Relaxed structures: bilayer AlGeTe

The layers stand free in vacuum.

One layer alone (2 Al, 2 Ge and 2 Te atoms), relaxed in r2SCAN+rVV10:
6
Lattice="4.0549 0 0 -2.0274 3.5116 0 0 0 34.56" pbc="T T F"
Te 0 2.341 19.079
Al 2.027 1.171 20.34
Ge 2.027 1.171 22.792
Ge 0 0 23.616
Al 0 0 26.068
Te 0 2.341 27.329
